Relaxed structures from a DFT study of interstitial N at the coherent twin boundary on (111) in Rh (Fm-3m)

They can include metastable forms and reference structures, such as a clean host or a free molecule. Learned potentials proposed many of the starting structures, and made any amorphous part.

A guest at one site (NRh192), relaxed in r2SCAN:
193
Lattice="8.0634 -4.6554 0 0 9.3109 0 0 0 35.1183" pbc="T T T"
Rh 8.059 -3.102 2.164
Rh 4.033 -0.777 2.169
Rh 6.719 -0.774 2.173
Rh 2.691 1.554 2.164
Rh 5.377 1.55 2.173
Rh 8.061 1.551 2.173
Rh 1.343 3.881 2.169
Rh 4.031 3.881 2.173
Rh 6.718 3.878 2.169
Rh 2.689 6.206 2.173
Rh 5.374 6.206 2.173
Rh 1.343 8.53 2.164
Rh 1.343 0.775 4.316
Rh 6.713 -3.871 4.359
Rh 8.052 -1.551 4.359
Rh 5.368 -1.548 4.366
Rh 4.037 0.784 4.359
Rh 6.719 0.775 4.366
Rh 2.698 3.104 4.359
Rh 5.382 3.107 4.366
Rh 1.343 5.423 4.366
Rh 4.031 5.431 4.366
Rh 0.004 7.749 4.359
Rh 2.683 7.749 4.359
Rh 2.757 -0.041 6.504
Rh 1.343 2.408 6.504
Rh 7.993 4.615 6.504
Rh 6.68 -2.306 6.552
Rh 5.384 0.009 6.567
Rh 8.051 0.002 6.567
Rh 4.07 2.35 6.552
Rh 6.723 2.315 6.567
Rh 2.7 4.658 6.567
Rh 5.367 4.664 6.567
Rh 1.343 6.938 6.552
Rh 4.027 6.971 6.567
N 1.343 0.775 7.652
Rh 7.996 -3.065 8.831
Rh 4.065 -0.796 8.798
Rh 6.724 -0.771 8.788
Rh 5.377 1.544 8.788
Rh 2.754 1.59 8.831
Rh 8.055 1.553 8.788
Rh 1.343 3.918 8.798
Rh 4.026 3.885 8.788
Rh 6.685 3.86 8.798
Rh 2.695 6.208 8.788
Rh 5.373 6.199 8.788
Rh 1.343 8.457 8.831
Rh 6.708 -2.322 11.017
Rh 2.694 -0.005 11.02
Rh 5.376 0.002 10.999
Rh 8.061 -0.001 10.999
Rh 1.343 2.335 11.02
Rh 4.042 2.333 11.017
Rh 6.721 2.326 10.999
Rh 2.69 4.654 10.999
Rh 5.374 4.657 10.999
Rh 8.056 4.651 11.02
Rh 1.343 6.97 11.017
Rh 4.029 6.981 10.999
Rh 6.716 -3.878 13.187
Rh 8.06 -1.551 13.187
Rh 5.368 -1.548 13.197
Rh 1.343 0.775 13.19
Rh 4.034 0.777 13.187
Rh 6.719 0.775 13.187
Rh 2.69 3.104 13.187
Rh 5.382 3.107 13.197
Rh 1.343 5.423 13.197
Rh 4.031 5.431 13.187
Rh 0 7.755 13.187
Rh 2.687 7.755 13.187
Rh 4.031 -0.776 15.38
Rh 6.719 -0.776 15.382
Rh -0.001 1.551 15.38
Rh 2.687 1.551 15.38
Rh 5.375 1.551 15.382
Rh 8.063 1.551 15.382
Rh 1.343 3.879 15.38
Rh 4.031 3.879 15.382
Rh 6.719 3.879 15.38
Rh 2.688 6.207 15.382
Rh 5.375 6.206 15.382
Rh 1.343 8.534 15.38
Rh 6.719 -2.328 17.573
Rh -0.001 -0.001 17.57
Rh 2.687 -0.001 17.57
Rh 5.374 0 17.573
Rh 8.063 -0.001 17.573
Rh 1.343 2.327 17.57
Rh 4.031 2.327 17.573
Rh 6.72 2.327 17.573
Rh 2.688 4.654 17.573
Rh 5.376 4.656 17.573
Rh 1.343 6.982 17.573
Rh 4.03 6.983 17.573
Rh 6.719 -3.88 19.763
Rh 2.687 -1.552 19.763
Rh 5.375 -1.552 19.765
Rh 1.343 0.775 19.765
Rh 4.031 0.776 19.763
Rh 6.719 0.775 19.764
Rh 0 3.103 19.763
Rh 2.687 3.103 19.763
Rh 5.375 3.103 19.765
Rh 1.343 5.431 19.765
Rh 4.031 5.431 19.764
Rh 0 7.759 19.763
Rh 1.343 -0.776 21.955
Rh 4.031 -0.776 21.956
Rh 6.719 -0.776 21.956
Rh -0.001 1.551 21.955
Rh 2.687 1.551 21.955
Rh 5.375 1.551 21.956
Rh 1.343 3.879 21.956
Rh 4.031 3.879 21.956
Rh 6.719 3.879 21.956
Rh -0.001 6.207 21.956
Rh 2.687 6.207 21.956
Rh 5.375 6.207 21.956
Rh 4.031 -2.328 24.139
Rh 6.719 -2.328 24.139
Rh 2.687 -0.001 24.139
Rh 5.375 0 24.139
Rh 1.343 2.327 24.139
Rh 4.031 2.327 24.139
Rh 6.719 2.327 24.139
Rh -0.001 4.655 24.139
Rh 2.687 4.655 24.139
Rh 5.375 4.655 24.139
Rh 1.343 6.983 24.139
Rh -0.001 9.31 24.139
Rh 6.719 -3.88 26.334
Rh 5.375 -1.552 26.335
Rh 1.343 0.775 26.336
Rh 4.031 0.776 26.334
Rh 6.719 0.775 26.334
Rh -0.001 3.103 26.334
Rh 2.688 3.103 26.334
Rh 5.375 3.103 26.335
Rh 1.343 5.431 26.335
Rh 4.031 5.431 26.334
Rh 0 7.758 26.334
Rh 2.687 7.758 26.334
Rh 6.719 -2.328 28.53
Rh 2.687 -0.001 28.53
Rh 5.375 0 28.53
Rh 1.343 2.327 28.53
Rh 4.031 2.327 28.53
Rh 6.719 2.327 28.53
Rh -0.001 4.655 28.53
Rh 2.687 4.655 28.53
Rh 5.375 4.655 28.53
Rh 1.343 6.983 28.53
Rh 4.031 6.983 28.53
Rh -0.001 9.31 28.53
Rh 5.375 -3.104 30.713
Rh 8.063 -3.104 30.713
Rh 4.031 -0.776 30.713
Rh 6.719 -0.776 30.713
Rh 2.688 1.552 30.713
Rh 5.375 1.551 30.713
Rh 1.343 3.879 30.713
Rh 4.031 3.879 30.713
Rh 6.719 3.879 30.713
Rh -0.001 6.207 30.713
Rh 2.687 6.207 30.713
Rh 1.343 8.534 30.713
Rh 6.719 -3.88 32.905
Rh 5.374 -1.552 32.905
Rh 8.063 -1.552 32.905
Rh 1.343 0.775 32.904
Rh 4.031 0.776 32.905
Rh 6.719 0.775 32.906
Rh 2.688 3.103 32.905
Rh 5.376 3.104 32.905
Rh 1.343 5.43 32.905
Rh 4.031 5.431 32.906
Rh 0 7.758 32.905
Rh 2.687 7.758 32.905
Rh 6.718 -2.328 35.098
Rh 2.687 -0.001 35.096
Rh 5.375 0 35.096
Rh 8.062 -0.001 35.096
Rh 1.343 2.327 35.096
Rh 4.032 2.328 35.098
Rh 6.72 2.327 35.096
Rh 2.688 4.654 35.096
Rh 5.375 4.656 35.096
Rh 1.343 6.982 35.098
Rh 4.03 6.983 35.096
Rh -0.001 9.31 35.096

A guest at one site (NRh192), relaxed in r2SCAN:
193
Lattice="8.0634 -4.6554 0 0 9.3109 0 0 0 35.1183" pbc="T T T"
Rh 5.374 -3.104 2.163
Rh 1.344 -0.777 2.163
Rh 4.031 -0.775 2.161
Rh 6.719 -0.777 2.161
Rh 0 1.552 2.163
Rh 2.689 1.552 2.163
Rh 5.377 1.551 2.161
Rh 1.344 3.878 2.161
Rh 4.032 3.88 2.161
Rh 6.719 3.879 2.163
Rh 0 6.206 2.163
Rh 2.687 6.207 2.161
Rh 6.715 -3.878 4.35
Rh 1.348 0.778 4.35
Rh 0 7.754 4.35
Rh 2.689 -1.553 4.353
Rh 5.371 -1.549 4.354
Rh 4.036 0.777 4.354
Rh 6.719 0.77 4.354
Rh 0 3.105 4.353
Rh 2.692 3.106 4.354
Rh 5.374 3.102 4.353
Rh 1.345 5.426 4.354
Rh 4.027 5.433 4.354
Rh 4.026 -2.325 6.549
Rh 6.7 -2.32 6.523
Rh 0 -0.001 6.492
Rh 2.704 0.012 6.523
Rh 5.375 -0.001 6.544
Rh 1.363 2.335 6.523
Rh 4.037 2.33 6.549
Rh 6.722 2.306 6.523
Rh 0 4.649 6.549
Rh 2.688 4.655 6.544
Rh 5.359 4.668 6.523
Rh 1.341 6.962 6.523
Rh 1.478 -0.854 8.665
Rh 0 1.706 8.665
Rh 6.585 3.802 8.665
Rh 5.36 -3.095 8.77
Rh 4.063 -0.778 8.772
Rh 6.705 -0.748 8.772
Rh 5.358 1.525 8.772
Rh 2.704 1.56 8.77
Rh 1.358 3.907 8.772
Rh 4 3.877 8.772
Rh 0 6.188 8.77
Rh 2.705 6.18 8.772
N 0 -0.001 9.415
Rh 4.029 -2.327 10.987
Rh 6.709 -2.32 10.997
Rh 2.7 0.005 10.997
Rh 5.375 -0.001 10.991
Rh 1.355 2.336 10.997
Rh 4.034 2.329 10.987
Rh 6.718 2.314 10.997
Rh 0 4.652 10.987
Rh 2.688 4.655 10.991
Rh 5.363 4.66 10.997
Rh 1.346 6.969 10.997
Rh 0 -0.001 11.256
Rh 6.684 -3.86 13.245
Rh 2.682 -1.549 13.18
Rh 5.37 -1.548 13.188
Rh 1.379 0.796 13.245
Rh 4.038 0.778 13.188
Rh 6.719 0.768 13.188
Rh 0 3.097 13.18
Rh 2.694 3.107 13.188
Rh 5.381 3.106 13.18
Rh 1.345 5.423 13.188
Rh 4.025 5.434 13.188
Rh 0 7.718 13.245
Rh 5.364 -3.098 15.402
Rh 1.347 -0.779 15.398
Rh 4.031 -0.776 15.383
Rh 6.719 -0.777 15.383
Rh 0 1.556 15.398
Rh 2.699 1.558 15.402
Rh 5.376 1.551 15.383
Rh 1.344 3.879 15.383
Rh 4.032 3.879 15.383
Rh 6.716 3.877 15.398
Rh 0 6.194 15.402
Rh 2.687 6.207 15.383
Rh 4.027 -2.326 17.582
Rh 6.718 -2.328 17.58
Rh 0 -0.001 17.582
Rh 2.689 0 17.58
Rh 5.375 -0.001 17.577
Rh 1.345 2.328 17.58
Rh 4.036 2.33 17.582
Rh 6.72 2.325 17.58
Rh 0 4.65 17.582
Rh 2.688 4.655 17.577
Rh 5.374 4.656 17.58
Rh 1.344 6.981 17.58
Rh 6.719 -3.88 19.771
Rh 2.686 -1.552 19.77
Rh 5.374 -1.552 19.77
Rh 1.344 0.776 19.771
Rh 4.033 0.776 19.77
Rh 6.719 0.774 19.77
Rh 0 3.102 19.77
Rh 2.689 3.104 19.77
Rh 5.377 3.104 19.77
Rh 1.344 5.429 19.77
Rh 4.03 5.431 19.77
Rh 0 7.758 19.771
Rh 5.375 -3.104 21.961
Rh 1.344 -0.776 21.961
Rh 4.031 -0.776 21.961
Rh 6.719 -0.777 21.961
Rh 0 1.551 21.961
Rh 2.688 1.551 21.961
Rh 5.376 1.551 21.961
Rh 1.344 3.878 21.961
Rh 4.032 3.879 21.961
Rh 6.72 3.879 21.961
Rh 0 6.206 21.961
Rh 2.687 6.207 21.961
Rh 4.032 -2.328 24.142
Rh 6.719 -2.328 24.142
Rh 0 -0.001 24.142
Rh 2.688 -0.001 24.142
Rh 5.375 -0.001 24.142
Rh 1.344 2.327 24.142
Rh 4.032 2.327 24.142
Rh 6.719 2.327 24.142
Rh 0 4.655 24.142
Rh 2.688 4.655 24.142
Rh 5.375 4.655 24.142
Rh 1.344 6.983 24.142
Rh 6.72 -3.88 26.336
Rh 2.688 -1.552 26.336
Rh 5.375 -1.553 26.336
Rh 1.343 0.775 26.336
Rh 4.031 0.775 26.336
Rh 6.72 0.775 26.336
Rh 0 3.103 26.336
Rh 2.688 3.103 26.336
Rh 5.375 3.103 26.336
Rh 1.344 5.431 26.336
Rh 4.032 5.431 26.336
Rh 0 7.759 26.336
Rh 4.032 -2.328 28.529
Rh 6.719 -2.328 28.53
Rh 0 -0.001 28.531
Rh 2.688 -0.001 28.53
Rh 5.375 -0.001 28.529
Rh 1.344 2.327 28.53
Rh 4.032 2.327 28.529
Rh 6.719 2.327 28.53
Rh 0 4.655 28.529
Rh 2.688 4.655 28.529
Rh 5.375 4.655 28.53
Rh 1.344 6.983 28.53
Rh 5.375 -3.104 30.711
Rh 1.344 -0.776 30.712
Rh 4.031 -0.776 30.711
Rh 6.719 -0.777 30.711
Rh 0 1.551 30.712
Rh 2.688 1.551 30.711
Rh 5.376 1.551 30.711
Rh 1.344 3.879 30.711
Rh 4.032 3.879 30.711
Rh 6.719 3.879 30.712
Rh 0 6.206 30.711
Rh 2.688 6.207 30.711
Rh 6.719 -3.88 32.902
Rh 2.687 -1.552 32.901
Rh 5.375 -1.552 32.901
Rh 1.344 0.775 32.902
Rh 4.032 0.775 32.901
Rh 6.719 0.775 32.901
Rh 0 3.102 32.901
Rh 2.688 3.103 32.901
Rh 5.376 3.103 32.901
Rh 1.344 5.431 32.901
Rh 4.031 5.431 32.901
Rh 0 7.758 32.902
Rh 4.03 -2.327 35.09
Rh 6.719 -2.329 35.091
Rh 0 -0.001 35.093
Rh 2.687 0 35.091
Rh 5.375 -0.001 35.09
Rh 1.344 2.327 35.091
Rh 4.033 2.328 35.09
Rh 6.72 2.327 35.091
Rh 0 4.653 35.09
Rh 2.688 4.655 35.09
Rh 5.376 4.656 35.091
Rh 1.343 6.982 35.091

A guest at one site (NRh192), relaxed in r2SCAN:
193
Lattice="8.0634 -4.6554 0 0 9.3109 0 0 0 35.1183" pbc="T T T"
Rh 4.032 -2.327 0.008
Rh 6.72 -2.327 0.008
Rh 0.001 0.001 0.008
Rh 2.688 0.001 0.008
Rh 5.376 0.001 0.008
Rh 1.345 2.328 0.008
Rh 4.032 2.328 0.008
Rh 6.72 2.328 0.008
Rh 0.001 4.656 0.008
Rh 2.688 4.655 0.008
Rh 5.376 4.656 0.008
Rh 1.345 6.983 0.008
Rh 5.376 -3.103 2.199
Rh 1.345 -0.775 2.198
Rh 4.032 -0.775 2.198
Rh 6.72 -0.776 2.199
Rh 0.001 1.552 2.198
Rh 2.688 1.552 2.197
Rh 5.376 1.552 2.198
Rh 1.345 3.88 2.198
Rh 4.032 3.88 2.198
Rh 6.72 3.88 2.199
Rh 0.001 6.208 2.199
Rh 2.688 6.208 2.199
Rh 6.72 -3.879 4.39
Rh 2.688 -1.552 4.39
Rh 5.376 -1.551 4.39
Rh 1.345 0.776 4.39
Rh 4.032 0.776 4.39
Rh 6.72 0.776 4.39
Rh 0.001 3.104 4.39
Rh 2.688 3.104 4.39
Rh 5.376 3.104 4.39
Rh 1.345 5.432 4.39
Rh 4.032 5.432 4.39
Rh 0.001 7.76 4.39
Rh 4.032 -2.327 6.572
Rh 6.72 -2.327 6.572
Rh 0 0 6.572
Rh 2.688 0 6.572
Rh 5.377 0 6.572
Rh 1.345 2.328 6.572
Rh 4.032 2.328 6.572
Rh 6.72 2.328 6.572
Rh 0.001 4.656 6.572
Rh 2.688 4.656 6.572
Rh 5.376 4.656 6.572
Rh 1.345 6.984 6.572
Rh 5.376 -3.103 8.767
Rh 1.344 -0.776 8.767
Rh 4.032 -0.776 8.767
Rh 6.72 -0.776 8.767
Rh 0 1.552 8.767
Rh 2.688 1.552 8.767
Rh 5.376 1.552 8.767
Rh 1.344 3.88 8.767
Rh 4.032 3.88 8.767
Rh 6.72 3.88 8.767
Rh 0.001 6.208 8.767
Rh 2.688 6.208 8.767
Rh 4.033 -2.327 10.962
Rh 6.72 -2.328 10.962
Rh 0 0 10.962
Rh 2.688 0 10.962
Rh 5.377 0 10.962
Rh 1.345 2.328 10.962
Rh 4.032 2.328 10.962
Rh 6.72 2.328 10.962
Rh 0.001 4.656 10.962
Rh 2.688 4.656 10.962
Rh 5.376 4.656 10.962
Rh 1.344 6.984 10.962
Rh 6.719 -3.88 13.145
Rh 2.688 -1.551 13.144
Rh 5.377 -1.552 13.145
Rh 1.344 0.776 13.144
Rh 4.033 0.776 13.144
Rh 6.721 0.776 13.145
Rh 0.001 3.104 13.144
Rh 2.688 3.105 13.144
Rh 5.376 3.104 13.144
Rh 1.345 5.433 13.145
Rh 4.032 5.433 13.145
Rh 0 7.759 13.145
Rh 5.376 -3.103 15.339
Rh 1.343 -0.776 15.336
Rh 4.034 -0.776 15.336
Rh 6.724 -0.778 15.335
Rh 0 1.551 15.336
Rh 2.688 1.552 15.335
Rh 5.377 1.551 15.336
Rh 1.345 3.881 15.336
Rh 4.032 3.881 15.336
Rh 6.716 3.878 15.335
Rh 0.001 6.208 15.339
Rh 2.688 6.212 15.335
Rh 4.033 -2.327 17.533
Rh 6.72 -2.328 17.533
Rh 2.688 -0.004 17.521
Rh 5.385 -0.005 17.519
Rh 1.341 2.33 17.521
Rh 4.036 2.33 17.521
Rh 6.72 2.328 17.533
Rh 0.001 4.656 17.533
Rh 2.688 4.666 17.519
Rh 5.376 4.656 17.533
Rh 8.055 4.651 17.519
Rh 1.344 6.984 17.533
Rh 5.38 -1.555 19.727
Rh 2.688 -1.548 19.732
Rh 1.319 0.761 19.683
Rh 4.058 0.761 19.683
Rh 6.725 0.774 19.727
Rh 0.003 3.102 19.732
Rh 2.688 3.134 19.683
Rh 5.374 3.102 19.732
Rh 8.06 3.101 19.727
Rh 1.344 5.437 19.727
Rh 4.033 5.437 19.727
Rh 6.716 5.43 19.727
Rh 2.688 1.552 21.701
Rh 5.376 -3.103 21.937
Rh 8.046 -3.109 21.923
Rh 4.046 -0.789 21.923
Rh 6.722 -0.776 21.935
Rh 5.395 1.547 21.923
Rh 1.34 3.898 21.923
Rh 4.037 3.898 21.923
Rh 6.719 3.879 21.935
Rh 0.001 6.208 21.937
Rh 2.688 6.209 21.935
Rh 1.331 8.522 21.923
N 2.688 1.552 23.558
Rh 6.684 -2.319 24.137
Rh 5.389 -0.007 24.134
Rh 8.039 0.027 24.137
Rh 6.756 2.337 24.137
Rh 8.051 4.648 24.134
Rh 2.688 4.67 24.134
Rh 5.402 4.683 24.137
Rh 1.334 6.948 24.137
Rh 4.043 6.948 24.137
Rh 2.688 -0.191 24.218
Rh 1.179 2.424 24.218
Rh 4.198 2.424 24.218
Rh 6.726 -3.871 26.353
Rh 5.366 -1.551 26.353
Rh 8.035 -1.535 26.39
Rh 1.34 0.773 26.381
Rh 4.037 0.773 26.381
Rh 6.715 0.785 26.353
Rh 2.688 3.11 26.381
Rh 5.405 3.121 26.39
Rh 1.34 5.423 26.353
Rh 4.037 5.423 26.353
Rh 2.688 7.726 26.39
Rh 0.011 7.76 26.353
Rh 4.036 -2.331 28.565
Rh 6.716 -2.329 28.565
Rh 0 0 28.559
Rh 2.688 -0.003 28.561
Rh 5.377 0 28.559
Rh 1.342 2.33 28.561
Rh 4.035 2.33 28.561
Rh 6.725 2.327 28.565
Rh 0 4.66 28.565
Rh 2.688 4.657 28.559
Rh 5.377 4.66 28.565
Rh 1.341 6.98 28.565
Rh 5.376 -3.103 30.748
Rh 1.344 -0.777 30.744
Rh 4.033 -0.777 30.744
Rh 6.718 -0.774 30.743
Rh -0.001 1.553 30.744
Rh 2.688 1.552 30.741
Rh 5.378 1.553 30.744
Rh 1.344 3.881 30.744
Rh 4.033 3.881 30.744
Rh 6.722 3.881 30.743
Rh 0.001 6.208 30.748
Rh 2.688 6.205 30.743
Rh 6.72 -3.88 32.937
Rh 2.688 -1.551 32.936
Rh 5.377 -1.551 32.937
Rh 1.345 0.776 32.934
Rh 4.032 0.776 32.934
Rh 6.72 0.776 32.937
Rh 0.001 3.104 32.936
Rh 2.688 3.104 32.934
Rh 5.376 3.104 32.936
Rh 1.345 5.432 32.937
Rh 4.032 5.432 32.937
Rh 0 7.76 32.937

A guest at one site (NRh192), relaxed in r2SCAN:
193
Lattice="8.0634 -4.6554 0 0 9.3109 0 0 0 35.1183" pbc="T T T"
Rh 4.032 -2.328 0.004
Rh 6.72 -2.328 0.004
Rh 0 0 0.004
Rh 2.689 0 0.004
Rh 5.376 0 0.004
Rh 1.344 2.328 0.004
Rh 4.032 2.328 0.004
Rh 6.72 2.328 0.004
Rh 0.001 4.656 0.004
Rh 2.688 4.656 0.004
Rh 5.376 4.656 0.004
Rh 1.344 6.983 0.004
Rh 5.376 -3.103 2.196
Rh 1.344 -0.776 2.195
Rh 4.032 -0.776 2.195
Rh 6.72 -0.776 2.196
Rh 0.001 1.552 2.195
Rh 2.688 1.552 2.195
Rh 5.376 1.552 2.196
Rh 1.344 3.88 2.195
Rh 4.032 3.88 2.196
Rh 6.72 3.88 2.195
Rh 0.001 6.208 2.196
Rh 2.688 6.208 2.196
Rh 6.72 -3.879 4.388
Rh 2.688 -1.552 4.388
Rh 5.376 -1.552 4.388
Rh 1.344 0.776 4.388
Rh 4.032 0.776 4.388
Rh 6.72 0.776 4.388
Rh 0.001 3.104 4.388
Rh 2.688 3.104 4.388
Rh 5.376 3.104 4.388
Rh 1.344 5.431 4.388
Rh 4.032 5.432 4.388
Rh 0.001 7.759 4.388
Rh 4.032 -2.328 6.572
Rh 6.72 -2.328 6.572
Rh 0.001 0 6.572
Rh 2.688 0 6.572
Rh 5.376 0 6.572
Rh 1.344 2.328 6.572
Rh 4.032 2.328 6.572
Rh 6.72 2.328 6.572
Rh 0.001 4.656 6.572
Rh 2.688 4.656 6.572
Rh 5.376 4.656 6.572
Rh 1.344 6.983 6.572
Rh 5.376 -3.103 8.768
Rh 1.344 -0.776 8.768
Rh 4.032 -0.776 8.768
Rh 6.72 -0.776 8.768
Rh 0.001 1.552 8.768
Rh 2.688 1.552 8.768
Rh 5.376 1.552 8.768
Rh 1.344 3.88 8.768
Rh 4.032 3.88 8.768
Rh 6.72 3.88 8.768
Rh 0.001 6.207 8.768
Rh 2.688 6.207 8.768
Rh 4.033 -2.328 10.964
Rh 6.72 -2.328 10.964
Rh 0 0 10.964
Rh 2.689 0 10.964
Rh 5.377 0 10.964
Rh 1.344 2.328 10.964
Rh 4.032 2.328 10.964
Rh 6.72 2.328 10.964
Rh 0.001 4.656 10.964
Rh 2.688 4.656 10.964
Rh 5.376 4.656 10.964
Rh 1.344 6.984 10.964
Rh 6.72 -3.88 13.148
Rh 2.689 -1.552 13.148
Rh 5.377 -1.552 13.148
Rh 1.344 0.776 13.146
Rh 4.033 0.776 13.148
Rh 6.72 0.776 13.149
Rh 0.001 3.104 13.148
Rh 2.688 3.104 13.148
Rh 5.375 3.103 13.148
Rh 1.344 5.433 13.148
Rh 4.032 5.432 13.149
Rh 0 7.759 13.148
Rh 5.377 -3.104 15.341
Rh 1.344 -0.776 15.339
Rh 4.033 -0.776 15.342
Rh 6.721 -0.776 15.341
Rh 0.001 1.552 15.339
Rh 2.688 1.552 15.339
Rh 5.376 1.551 15.341
Rh 1.344 3.881 15.342
Rh 4.031 3.88 15.341
Rh 6.719 3.879 15.342
Rh 0 6.208 15.341
Rh 2.689 6.208 15.341
Rh 6.718 -2.326 17.533
Rh 2.692 -0.002 17.527
Rh 5.378 0.001 17.536
Rh 8.063 0.001 17.536
Rh 1.344 2.333 17.527
Rh 4.034 2.329 17.533
Rh 6.72 2.326 17.536
Rh 2.69 4.656 17.536
Rh 5.375 4.657 17.536
Rh 8.06 4.653 17.527
Rh 1.344 6.981 17.533
Rh 4.032 6.982 17.536
Rh 2.697 -1.552 19.722
Rh 5.381 -1.555 19.729
Rh 1.344 0.776 19.678
Rh 4.037 0.769 19.722
Rh 6.72 0.776 19.73
Rh 0.004 3.111 19.722
Rh 2.685 3.111 19.722
Rh 5.371 3.101 19.729
Rh 8.056 3.103 19.722
Rh 1.344 5.438 19.729
Rh 4.032 5.432 19.73
Rh 6.716 5.425 19.722
Rh 7.997 -3.064 21.879
Rh 4.072 -0.798 21.92
Rh 6.725 -0.766 21.939
Rh 5.383 1.543 21.939
Rh 2.756 1.591 21.879
Rh 8.053 1.551 21.939
Rh 1.344 3.925 21.92
Rh 4.028 3.89 21.939
Rh 6.681 3.857 21.92
Rh 2.699 6.207 21.939
Rh 5.37 6.198 21.939
Rh 1.344 8.457 21.879
N 1.344 0.776 23.047
Rh 5.383 0.01 24.136
Rh 8.052 0.001 24.136
Rh 6.725 2.317 24.136
Rh 2.7 4.657 24.136
Rh 5.369 4.665 24.136
Rh 4.027 6.973 24.136
Rh 6.68 -2.305 24.156
Rh 2.756 -0.039 24.199
Rh 1.344 2.406 24.199
Rh 4.072 2.351 24.156
Rh 7.997 4.617 24.199
Rh 1.344 6.938 24.156
Rh 6.72 0.776 26.35
Rh 4.032 5.432 26.35
Rh 6.715 -3.875 26.361
Rh 5.372 -1.549 26.35
Rh 8.058 -1.55 26.361
Rh 1.344 0.776 26.403
Rh 4.037 0.781 26.361
Rh 2.695 3.106 26.361
Rh 5.38 3.106 26.35
Rh 1.344 5.427 26.35
Rh 0.002 7.753 26.361
Rh 2.687 7.753 26.361
Rh 6.719 -2.327 28.554
Rh 2.692 -0.002 28.559
Rh 5.377 0.001 28.55
Rh 8.063 0 28.55
Rh 1.344 2.332 28.559
Rh 4.033 2.328 28.554
Rh 6.721 2.327 28.55
Rh 2.69 4.656 28.55
Rh 5.375 4.657 28.55
Rh 8.061 4.654 28.559
Rh 1.344 6.982 28.554
Rh 4.032 6.982 28.55
Rh 5.374 -3.103 30.738
Rh 8.062 -3.102 30.738
Rh 4.034 -0.776 30.737
Rh 6.719 -0.774 30.738
Rh 2.69 1.553 30.738
Rh 5.378 1.552 30.738
Rh 1.344 3.881 30.737
Rh 4.034 3.881 30.738
Rh 6.719 3.879 30.737
Rh 0 6.206 30.738
Rh 2.689 6.206 30.738
Rh 1.344 8.533 30.738
Rh 6.72 -3.88 32.93
Rh 2.689 -1.551 32.93
Rh 5.377 -1.552 32.931
Rh 1.344 0.776 32.929
Rh 4.032 0.776 32.93
Rh 6.72 0.776 32.931
Rh 0.001 3.104 32.93
Rh 2.688 3.104 32.93
Rh 5.376 3.103 32.931
Rh 1.344 5.432 32.931
Rh 4.032 5.432 32.931
Rh 0 7.76 32.93
